Relaxed structures from a DFT study of a vacancy of O next to a vacancy of O in HfSiO4 (I41/amd)

They can include metastable forms and reference structures, such as a clean host or a free molecule. Learned potentials proposed many of the starting structures, and made any amorphous part.

A periodic cell (Hf30O118Si30, charge +1, net moment 1 μB), relaxed in DD-r2SCAN (26.9% exact exchange):
178
Lattice="9.8282 3.2761 8.9057 3.2761 -9.8282 -8.9057 -3.2761 9.8282 -8.9057" pbc="T T T"
O -0.002 1.206 -15.915
O 1.206 -3.261 -14.426
O 1.204 0.003 -13.776
Hf 3.263 0.001 -13.359
Si -0.001 3.281 -13.363
O 3.285 -2.068 -12.94
O 3.271 2.068 -12.937
O 0 2.077 -12.29
O 0.001 4.486 -12.292
Si 3.276 -3.276 -11.872
Hf -0.005 0.016 -11.87
Si 3.281 3.277 -11.875
O 2.07 0.001 -11.46
O 4.491 0.005 -11.46
O -2.074 6.547 -11.461
O 2.065 -3.273 -10.806
O 4.486 -3.28 -10.806
O 2.086 3.277 -10.794
O 4.523 3.277 -10.841
Si 3.274 -6.555 -10.393
Si 3.277 0.003 -10.393
Hf -0.001 3.282 -10.391
Hf 6.552 3.276 -10.338
O 6.551 1.201 -10.071
O 6.55 -1.215 -9.987
O -0.007 1.217 -9.967
O 0.001 5.346 -9.974
O 3.272 -7.767 -9.331
O 3.275 -5.348 -9.325
O 3.277 -1.205 -9.325
O 3.28 1.215 -9.331
O 3.28 5.34 -9.33
Hf 3.276 -3.276 -8.906
Si 6.55 0.014 -8.939
Hf 3.263 3.276 -8.898
Si -0.001 6.552 -8.904
O 1.203 -3.27 -8.489
O 5.348 -3.282 -8.489
O 1.204 3.279 -8.484
O 5.35 3.276 -8.491
O 7.753 3.276 -8.491
O 5.346 0.029 -7.87
O 7.756 0.029 -7.87
O 5.347 -6.56 -7.834
O 1.204 0.007 -7.834
O 1.208 6.55 -7.836
O -1.209 6.554 -7.836
Hf 3.279 -6.552 -7.427
Si 6.554 -3.278 -7.42
Hf 3.272 0 -7.427
Si -0.006 3.276 -7.418
Si 6.552 3.276 -7.409
Hf 3.277 6.551 -7.428
O 3.272 -4.484 -7.01
O 3.279 -2.069 -7.01
O 3.277 2.07 -7.01
O 9.825 2.071 -7.008
O 3.278 4.481 -7.008
O 6.562 -2.064 -6.359
O 6.552 2.068 -6.35
O 6.552 4.483 -6.35
O 6.557 -4.48 -6.347
O -0.008 2.07 -6.347
O -0.013 4.481 -6.346
O 0.012 8.623 -6.346
Hf 6.556 -6.552 -5.925
Si 3.276 -3.276 -5.942
Hf 6.547 0.005 -5.947
Si 3.279 3.273 -5.937
Si 9.824 3.279 -5.937
Hf 6.556 6.547 -5.947
Hf -0.001 6.552 -5.936
O 4.484 -6.55 -5.523
O 2.067 -0.002 -5.523
O 4.483 -0.004 -5.53
O 8.617 0.012 -5.531
O 2.069 6.536 -5.52
O 4.486 6.54 -5.531
O 8.62 6.556 -5.53
O 2.069 -3.278 -4.872
O 4.482 -3.275 -4.872
O 2.071 3.273 -4.87
O 4.485 3.271 -4.868
O 8.619 3.281 -4.868
O 8.632 -3.31 -4.841
O 2.082 9.861 -4.841
Hf 6.539 -3.274 -4.453
Si 3.276 -0.005 -4.458
Si 9.823 0.035 -4.464
Hf 0.012 3.275 -4.453
Si 3.281 6.517 -4.464
Hf 6.552 3.276 -4.442
O 6.547 -5.341 -4.031
O 6.56 -1.208 -4.04
O 0.004 1.208 -4.032
O 6.55 1.205 -4.039
O -0.01 5.344 -4.034
O 6.553 5.347 -4.039
O 6.543 7.76 -4.04
O 3.274 -1.21 -3.386
O 9.824 -1.179 -3.391
O 3.275 1.199 -3.385
O 9.822 1.224 -3.38
O 3.281 5.328 -3.38
O 3.28 7.731 -3.391
Hf 3.276 -3.276 -2.967
Hf 9.828 -3.169 -2.981
Si 6.553 -0.001 -2.97
Hf 3.28 3.26 -2.964
Si 6.551 6.553 -2.97
Hf 3.275 9.721 -2.981
O 5.35 -3.271 -2.555
O 7.768 -3.277 -2.552
O 11.888 -3.281 -2.554
O 1.205 3.275 -2.555
O 5.335 9.829 -2.552
O 5.346 3.273 -2.546
O 7.757 3.279 -2.546
O 1.189 -0.001 -1.889
O 5.346 -0.004 -1.9
O 7.761 0 -1.901
O 5.342 6.552 -1.901
O 7.757 6.556 -1.9
Si 6.555 -3.275 -1.485
Hf 3.276 -0.006 -1.486
Hf 9.826 0.033 -1.47
Si 6.552 3.276 -1.474
Hf 3.278 6.519 -1.47
Si 6.548 9.827 -1.485
O 9.828 -4.477 -1.166
O 3.274 -2.07 -1.068
O 9.829 -2.061 -1.082
O 3.282 2.059 -1.061
O 9.82 2.083 -1.059
O 3.283 4.469 -1.059
O 6.555 -2.071 -0.412
O 6.553 2.069 -0.407
O 6.55 4.483 -0.407
O 6.548 8.623 -0.412
O 6.547 11.041 -0.424
Si 9.829 -3.291 -0.033
Hf 0.012 0 0.007
Hf 6.55 0.004 -0.001
Si 3.283 3.262 0.012
Si 9.82 3.29 0.012
Hf 6.554 6.548 -0.001
O 2.071 -0.004 0.422
O 4.486 -0.004 0.418
O 8.619 0.006 0.416
O 4.484 6.546 0.416
O 8.618 6.556 0.418
O 8.623 -3.305 1.035
O 11.034 -3.305 1.036
O 4.487 3.271 1.088
O 8.616 3.281 1.088
Si 3.281 -0.001 1.488
Si 9.825 0.001 1.486
Hf 6.552 3.276 1.513
Hf 6.55 9.829 1.478
O 6.556 -1.205 1.92
O 6.551 1.213 1.907
O 6.552 5.339 1.907
O 6.547 7.757 1.92
O 9.818 -1.212 2.546
O 3.283 1.205 2.558
O 9.822 1.204 2.559
Si 6.553 0.013 2.974
Hf 9.823 3.276 2.98
Si 6.551 6.539 2.974
O 5.351 3.277 3.443
O 7.752 3.275 3.443
O 7.747 0.033 4.065
O 7.745 6.519 4.065
Hf 9.84 -0.002 4.453
Si 6.552 3.276 4.561
O 9.832 2.064 4.875
Si 9.822 3.275 5.937
O 8.58 3.275 6.97

A periodic cell (Hf30O118Si30, charge +4), relaxed in r2SCAN:
178
Lattice="9.8719 3.2906 8.956 3.2906 -9.8719 -8.956 -3.2906 9.8719 -8.956" pbc="T T T"
O -0.01 1.215 -16.006
O 1.232 -3.261 -14.494
O 1.186 0.019 -13.833
Hf 3.16 -0.122 -13.434
Si -0.022 3.287 -13.433
O 3.294 -2.098 -13.022
O 3.729 2.103 -12.942
O -0.002 4.503 -12.363
O -0.022 2.079 -12.345
Si 3.284 -3.321 -11.934
Si 3.337 3.41 -11.897
O 4.536 -0.053 -11.58
O 2.093 0.047 -11.54
O -2.056 6.598 -11.528
O 2.068 -3.281 -10.865
O 4.505 -3.303 -10.872
O 2.101 3.225 -10.906
O 4.572 3.469 -10.871
Si 3.267 -6.591 -10.461
Si 3.332 0.004 -10.473
Hf -0.022 3.296 -10.449
Hf 6.583 3.209 -10.312
O 6.631 -1.246 -10.013
O -0.062 1.221 -9.985
O 6.611 1.161 -9.987
O 0.007 5.364 -10.034
O 3.269 -7.808 -9.386
O 3.265 -5.373 -9.388
O 3.304 -1.204 -9.391
O 3.376 1.232 -9.412
O 3.256 5.362 -9.376
Hf 3.294 -3.294 -8.963
Si 0.006 6.579 -8.956
Si 6.62 -0.052 -8.905
Hf 3.272 3.296 -8.929
Hf -3.273 9.872 -8.94
O 1.207 3.282 -8.553
O 1.213 -3.276 -8.54
O 5.375 -3.27 -8.55
O 5.373 3.267 -8.516
O 7.791 3.277 -8.517
O 5.317 -6.56 -7.906
O 1.221 0.01 -7.876
O 5.393 -0.036 -7.865
O -1.203 6.579 -7.868
O 1.215 6.576 -7.873
O 7.83 -0.029 -7.846
Hf 3.224 -6.587 -7.49
Si 6.591 -3.256 -7.48
Hf 3.34 -0.012 -7.496
Si -0.005 3.271 -7.467
Hf 3.284 6.57 -7.465
Si 6.582 3.278 -7.425
O 3.295 -4.517 -7.054
O 3.297 -2.078 -7.061
O 3.28 2.063 -7.064
O 3.276 4.494 -7.055
O 9.877 2.077 -7.031
O 6.585 -4.484 -6.417
O 6.616 -2.072 -6.371
O 0.007 2.056 -6.385
O 6.587 2.062 -6.369
O -0.019 4.481 -6.383
O 6.572 4.5 -6.375
O 0.036 8.685 -6.357
Hf 6.476 -6.49 -6.099
Si 3.3 -3.295 -5.984
Hf 0.186 -0.009 -5.955
Si 3.28 3.275 -5.98
Si 9.837 3.298 -5.967
Hf 0.009 6.545 -5.992
Hf 6.568 6.57 -5.986
Hf 6.607 0.004 -5.94
O 2.136 -0.017 -5.562
O 4.538 -0.01 -5.56
O 2.068 6.575 -5.559
O 4.498 6.599 -5.577
O 8.652 6.585 -5.575
O 4.515 -6.632 -5.525
O 8.676 0.028 -5.528
O 2.106 10.318 -4.973
O 2.087 -3.283 -4.904
O 4.514 -3.295 -4.906
O 2.063 3.27 -4.906
O 4.491 3.28 -4.908
O 8.643 3.3 -4.878
O 8.668 -3.377 -4.843
Hf 6.566 -3.257 -4.475
Si 3.35 -0.013 -4.469
Si 9.889 0.077 -4.468
Hf -0.003 3.285 -4.482
Hf 6.561 3.295 -4.477
Si 3.288 6.578 -4.494
O 6.551 -5.38 -4.12
O -0.084 1.176 -4.112
O -0.02 5.353 -4.068
O 6.57 5.373 -4.069
O 6.58 7.8 -4.065
O 6.601 -1.21 -4.046
O 6.576 1.22 -4.044
O 3.306 -1.224 -3.399
O 9.875 -1.147 -3.388
O 3.293 1.203 -3.407
O 9.892 1.263 -3.368
O 3.296 5.374 -3.415
O 3.25 7.819 -3.436
Hf 3.307 -3.296 -2.986
Hf 9.865 -3.1 -2.997
Si 6.579 0.009 -2.971
Hf 3.264 3.281 -3.02
Si 6.574 6.584 -2.991
Hf 9.822 3.319 -2.938
Hf 3.394 9.786 -2.86
O 5.378 -3.292 -2.577
O 7.799 -3.292 -2.564
O 11.92 -3.296 -2.581
O 1.183 3.265 -2.594
O 5.329 3.297 -2.586
O 7.768 3.303 -2.574
O 5.406 9.877 -2.531
O 1.16 -0.016 -1.929
O 5.361 -0.008 -1.895
O 7.794 0.009 -1.893
O 5.357 6.601 -1.916
O 7.785 6.586 -1.905
Si 6.58 -3.286 -1.485
Hf 3.272 -0.009 -1.5
Si 6.542 3.3 -1.527
Hf 3.287 6.54 -1.499
Si 6.634 9.881 -1.464
Hf 9.871 0.046 -1.449
O 9.874 -4.528 -1.228
O 3.3 -2.071 -1.067
O 9.859 -2.072 -1.084
O 3.234 2.062 -1.104
O 3.244 4.497 -1.11
O 9.801 2.102 -1.015
O 6.577 -2.075 -0.4
O 6.546 2.089 -0.439
O 6.549 4.507 -0.435
O 6.617 8.662 -0.393
O 6.593 11.096 -0.397
Si 9.848 -3.345 -0.064
Si 3.22 3.281 -0.056
Hf 6.581 -0.009 -0.026
Hf 6.584 6.603 -0.008
Si 9.813 3.312 0.072
O 2.083 0.002 0.425
O 8.652 -0.017 0.428
O 4.519 6.564 0.412
O 8.646 6.57 0.422
O 4.521 0.072 0.455
O 8.641 -3.351 1.023
O 11.055 -3.348 1.027
O 4.436 3.295 1.025
O 8.631 3.31 1.234
Hf 6.485 3.298 1.358
Si 3.292 0.036 1.511
Si 9.875 -0.003 1.496
Hf 6.603 9.862 1.524
O 6.762 1.293 1.918
O 6.574 7.747 1.944
O 6.528 -1.179 1.951
O 6.596 5.278 1.953
O 9.867 -1.221 2.565
O 3.23 1.242 2.618
O 9.868 1.214 2.578
Si 6.706 0.057 2.944
Si 6.571 6.514 3
O 5.397 3.159 3.326
O 7.788 -0.02 4.124
O 7.764 6.499 4.109
Hf 9.917 -0.023 4.48
Si 5.348 2.063 4.476
O 9.794 2.081 4.854
O 6.445 2.12 5.627
Si 9.805 3.277 5.962
O 8.566 3.305 7.006

A periodic cell (Hf30O118Si30, charge +2), relaxed in r2SCAN:
178
Lattice="9.8719 3.2906 8.956 3.2906 -9.8719 -8.956 -3.2906 9.8719 -8.956" pbc="T T T"
O 0 1.217 -16.01
Si -0.003 0.009 -14.926
O 1.215 -3.259 -14.509
O 1.214 0.013 -13.853
Hf 3.274 0 -13.432
Si -0.011 3.304 -13.44
O 3.308 -2.074 -13.013
O 3.297 2.077 -13.012
O -0.001 2.094 -12.359
O -0.001 4.513 -12.36
Si 3.29 -3.291 -11.937
Hf -0.001 0.034 -11.938
Si 3.312 3.291 -11.938
O 2.085 0.007 -11.53
O 4.523 -0.007 -11.526
O -2.085 6.578 -11.527
O 2.071 -3.281 -10.864
O 4.51 -3.3 -10.864
O 4.58 3.291 -10.911
O 2.109 3.293 -10.849
Si 3.282 -6.584 -10.453
Si 3.298 0.003 -10.453
Hf -0.001 3.304 -10.454
Hf 6.581 3.29 -10.296
O 6.583 1.203 -10.16
O 6.582 -1.24 -10.041
O 0.003 1.236 -10.028
O 0.002 5.369 -10.031
O 3.274 -7.807 -9.387
O 3.286 -5.371 -9.376
O 3.294 -1.211 -9.376
O 3.307 1.226 -9.387
O 3.302 5.357 -9.382
Hf 3.29 -3.291 -8.956
Si 6.585 0.012 -9
Si -0.001 6.581 -8.952
Si 0.001 0.028 -8.946
Hf 3.26 3.289 -8.941
O 1.209 -3.275 -8.536
O 5.371 -3.307 -8.536
O 1.207 3.298 -8.531
O 5.375 3.29 -8.519
O 7.786 3.291 -8.519
O 5.36 -6.598 -7.876
O 1.22 0.016 -7.876
O 5.374 0.036 -7.922
O 7.796 0.036 -7.922
O -1.217 6.586 -7.877
O 1.215 6.577 -7.877
Hf 3.281 -6.579 -7.476
Si 6.586 -3.299 -7.459
Hf 3.299 -0.003 -7.476
Si -0.014 3.292 -7.458
Hf 3.29 6.577 -7.47
Si 6.581 3.29 -7.419
O 3.281 -4.506 -7.053
O 3.299 -2.076 -7.053
O 3.29 2.073 -7.054
O 9.873 2.083 -7.049
O 3.289 4.498 -7.05
O 6.587 -4.509 -6.377
O 6.602 -2.076 -6.392
O -0.012 2.076 -6.381
O 6.583 2.071 -6.37
O -0.026 4.501 -6.375
O 6.579 4.51 -6.37
O 0.025 8.662 -6.375
Hf 6.551 -6.584 -5.966
Si 3.29 -3.291 -5.976
Hf 0.029 0.002 -5.966
Hf 6.58 0 -5.98
Si 3.293 3.281 -5.97
Hf -0.001 6.581 -5.968
Hf 6.582 6.581 -5.98
O 4.497 -6.575 -5.557
O 2.083 -0.006 -5.557
O 4.512 -0.01 -5.567
O 8.654 0.025 -5.568
O 2.075 6.55 -5.553
O 4.507 6.556 -5.568
O 8.65 6.591 -5.567
O 2.076 -3.29 -4.898
O 4.504 -3.292 -4.898
O 2.076 3.278 -4.897
O 4.506 3.277 -4.895
O 8.655 3.304 -4.895
O 8.678 -3.356 -4.849
O 2.102 9.937 -4.849
Hf 6.561 -3.291 -4.475
Si 3.3 -0.013 -4.484
Si 9.867 0.075 -4.497
Hf 0.016 3.29 -4.476
Hf 6.581 3.29 -4.459
Si 3.295 6.506 -4.497
O 6.587 -5.364 -4.053
O 6.599 -1.218 -4.066
O -0.008 1.214 -4.056
O 6.582 1.21 -4.061
O -0.018 5.365 -4.057
O 6.58 5.371 -4.061
O 6.562 7.799 -4.066
O 3.29 -1.223 -3.404
O 9.867 -1.146 -3.41
O 3.291 1.197 -3.403
O 9.866 1.257 -3.397
O 3.296 5.324 -3.397
O 3.295 7.727 -3.41
Hf 3.29 -3.291 -2.981
Hf 9.869 -3.092 -2.999
Si 6.585 -0.004 -2.986
Hf 3.29 3.257 -2.982
Si 6.576 6.585 -2.986
Hf 3.292 9.673 -2.999
O 5.374 -3.288 -2.571
O 7.81 -3.28 -2.566
O 11.929 -3.284 -2.57
O 1.205 3.283 -2.574
O 5.364 3.282 -2.567
O 7.797 3.299 -2.567
O 5.351 9.861 -2.565
O 1.181 -0.002 -1.893
O 5.37 -0.011 -1.909
O 7.801 0 -1.907
O 5.36 6.581 -1.907
O 7.792 6.592 -1.909
Si 6.586 -3.29 -1.492
Hf 3.291 -0.014 -1.498
Hf 9.871 0.064 -1.467
Si 6.581 3.29 -1.496
Hf 3.291 6.517 -1.467
Si 6.575 9.871 -1.492
O 9.869 -4.494 -1.204
O 3.287 -2.078 -1.075
O 9.87 -2.051 -1.085
O 3.287 2.054 -1.072
O 9.872 2.106 -1.067
O 3.289 4.475 -1.067
O 6.583 -2.08 -0.407
O 6.584 2.077 -0.417
O 6.578 4.504 -0.417
O 6.578 8.661 -0.407
O 6.569 11.096 -0.426
Si 9.867 -3.303 -0.044
Hf 0.03 0.001 0.015
Hf 6.579 -0.003 -0.005
Si 3.288 3.262 0.01
Hf 6.583 6.583 -0.005
O 2.083 -0.007 0.425
O 4.512 -0.004 0.417
O 8.654 0.02 0.419
O 4.508 6.561 0.419
O 8.65 6.585 0.417
O 8.656 -3.327 1.034
O 11.078 -3.327 1.034
O 4.502 3.278 1.089
O 8.659 3.303 1.089
Si 3.303 -0.001 1.498
Si 9.866 0.008 1.497
Hf 6.581 3.29 1.458
Hf 6.581 9.876 1.486
O 6.588 -1.209 1.941
O 6.581 1.232 1.915
O 6.581 5.349 1.915
O 6.574 7.79 1.941
O 9.85 -1.215 2.564
O 3.302 1.214 2.575
O 9.865 1.218 2.579
Si 6.584 0.025 2.989
Si 6.578 6.556 2.989
O 5.364 3.293 3.437
O 7.798 3.288 3.437
O 7.775 0.066 4.107
O 7.768 6.516 4.107
Hf 9.891 0 4.481
Si 6.581 3.29 4.487
O 9.865 2.073 4.903
Si 9.85 3.29 5.974
O 8.581 3.29 7.001

A periodic cell (Hf30O118Si30, charge +1, net moment 1 μB), relaxed in r2SCAN:
178
Lattice="9.8719 3.2906 8.956 3.2906 -9.8719 -8.956 -3.2906 9.8719 -8.956" pbc="T T T"
O -0.002 1.214 -16.007
O 1.213 -3.276 -14.509
O 1.211 0.002 -13.852
Hf 3.277 0.001 -13.434
Si -0.001 3.296 -13.439
O 3.3 -2.075 -13.015
O 3.282 2.075 -13.013
O 0 2.084 -12.358
O 0.002 4.508 -12.36
Si 3.29 -3.291 -11.939
Hf -0.006 0.016 -11.937
Si 3.295 3.292 -11.943
O 2.076 0.001 -11.527
O 4.512 0.006 -11.527
O -2.081 6.575 -11.527
O 2.072 -3.287 -10.865
O 4.508 -3.294 -10.865
O 2.093 3.292 -10.853
O 4.546 3.291 -10.904
Si 3.289 -6.585 -10.452
Si 3.291 0.003 -10.452
Hf -0.001 3.297 -10.45
Hf 6.581 3.291 -10.399
O 6.58 1.208 -10.13
O 6.579 -1.223 -10.045
O -0.007 1.224 -10.025
O 0.002 5.368 -10.032
O 3.286 -7.804 -9.381
O 3.289 -5.37 -9.376
O 3.291 -1.212 -9.376
O 3.294 1.222 -9.381
O 3.295 5.361 -9.381
Hf 3.29 -3.291 -8.957
Si 6.58 0.015 -8.99
Si -0.001 6.581 -8.954
Hf 3.277 3.291 -8.949
O 1.211 -3.285 -8.539
O 5.369 -3.297 -8.539
O 1.211 3.294 -8.533
O 5.371 3.291 -8.542
O 7.79 3.29 -8.542
O 5.369 -6.589 -7.877
O 1.212 0.007 -7.877
O 5.367 0.029 -7.912
O 7.793 0.029 -7.913
O -1.216 6.583 -7.879
O 1.215 6.579 -7.879
Hf 3.294 -6.582 -7.47
Si 6.584 -3.292 -7.461
Hf 3.287 0 -7.47
Si -0.006 3.291 -7.459
Si 6.581 3.291 -7.452
Hf 3.291 6.581 -7.47
O 3.286 -4.506 -7.052
O 3.294 -2.076 -7.052
O 3.291 2.077 -7.051
O 9.869 2.078 -7.049
O 3.292 4.503 -7.049
O 6.586 -4.502 -6.381
O 6.591 -2.071 -6.393
O -0.008 2.077 -6.381
O 6.581 2.076 -6.385
O -0.013 4.503 -6.38
O 6.581 4.505 -6.385
O 0.012 8.659 -6.38
Hf 6.585 -6.581 -5.958
Si 3.29 -3.291 -5.976
Hf 6.577 0.005 -5.981
Si 3.294 3.288 -5.971
Si 9.868 3.293 -5.971
Hf -0.001 6.581 -5.969
Hf 6.585 6.576 -5.981
O 4.505 -6.58 -5.557
O 2.075 -0.002 -5.557
O 4.505 -0.004 -5.563
O 8.653 0.011 -5.564
O 2.076 6.566 -5.553
O 4.508 6.57 -5.564
O 8.656 6.585 -5.563
O 2.076 -3.293 -4.898
O 4.504 -3.289 -4.898
O 8.668 -3.325 -4.867
O 2.078 3.288 -4.896
O 4.507 3.286 -4.893
O 8.655 3.295 -4.893
O 2.089 9.906 -4.866
Hf 6.568 -3.289 -4.478
Si 3.291 -0.005 -4.483
Si 9.866 0.035 -4.489
Hf 0.013 3.29 -4.478
Hf 6.581 3.291 -4.468
Si 3.295 6.546 -4.489
O 6.573 -5.362 -4.056
O 6.589 -1.216 -4.065
O 0.007 1.216 -4.057
O 6.58 1.213 -4.064
O -0.01 5.365 -4.058
O 6.582 5.369 -4.064
O 6.572 7.797 -4.065
O 3.288 -1.218 -3.404
O 9.867 -1.186 -3.408
O 3.289 1.207 -3.402
O 9.866 1.231 -3.398
O 3.296 5.35 -3.398
O 3.294 7.767 -3.408
Hf 3.29 -3.291 -2.984
Hf 9.872 -3.184 -2.998
Si 6.582 -0.001 -2.987
Hf 3.295 3.274 -2.981
Si 6.58 6.582 -2.987
Hf 3.29 9.765 -2.998
O 5.371 -3.285 -2.571
O 7.804 -3.293 -2.569
O 11.94 -3.297 -2.571
O 1.213 3.29 -2.571
O 5.368 3.287 -2.563
O 7.794 3.294 -2.563
O 5.357 9.874 -2.569
O 1.196 -0.001 -1.897
O 5.368 -0.004 -1.909
O 7.798 0 -1.91
O 5.364 6.581 -1.91
O 7.794 6.585 -1.909
Si 6.584 -3.29 -1.494
Hf 3.291 -0.006 -1.494
Hf 9.869 0.033 -1.478
Si 6.581 3.29 -1.483
Hf 3.292 6.548 -1.478
Si 6.577 9.871 -1.494
O 9.872 -4.499 -1.174
O 3.288 -2.077 -1.076
O 9.873 -2.068 -1.089
O 3.297 2.066 -1.069
O 9.863 2.09 -1.067
O 3.298 4.491 -1.067
O 6.584 -2.078 -0.413
O 6.582 2.076 -0.408
O 6.579 4.505 -0.408
O 6.577 8.659 -0.413
O 6.576 11.092 -0.424
Si 9.872 -3.306 -0.034
Hf 0.012 0 0.007
Hf 6.579 0.004 -0.001
Si 3.298 3.277 0.012
Si 9.863 3.304 0.012
Hf 6.583 6.577 -0.001
O 2.078 -0.004 0.423
O 4.508 -0.004 0.418
O 8.655 0.006 0.416
O 4.506 6.575 0.416
O 8.654 6.585 0.418
O 8.659 -3.32 1.043
O 11.085 -3.32 1.044
O 4.51 3.285 1.097
O 8.652 3.296 1.097
Si 3.296 -0.001 1.497
Si 9.868 0.001 1.495
Hf 6.581 3.291 1.521
Hf 6.579 9.872 1.486
O 6.585 -1.212 1.929
O 6.581 1.222 1.917
O 6.581 5.359 1.917
O 6.576 7.793 1.929
O 9.861 -1.22 2.563
O 3.297 1.213 2.575
O 9.866 1.212 2.575
Si 6.582 0.014 2.991
Hf 9.868 3.291 2.998
Si 6.58 6.567 2.991
O 5.372 3.292 3.463
O 7.79 3.289 3.463
O 7.784 0.034 4.089
O 7.782 6.547 4.09
Hf 9.884 -0.002 4.478
Si 6.581 3.289 4.591
O 9.879 2.071 4.9
Si 9.867 3.289 5.97
O 8.616 3.29 7.008
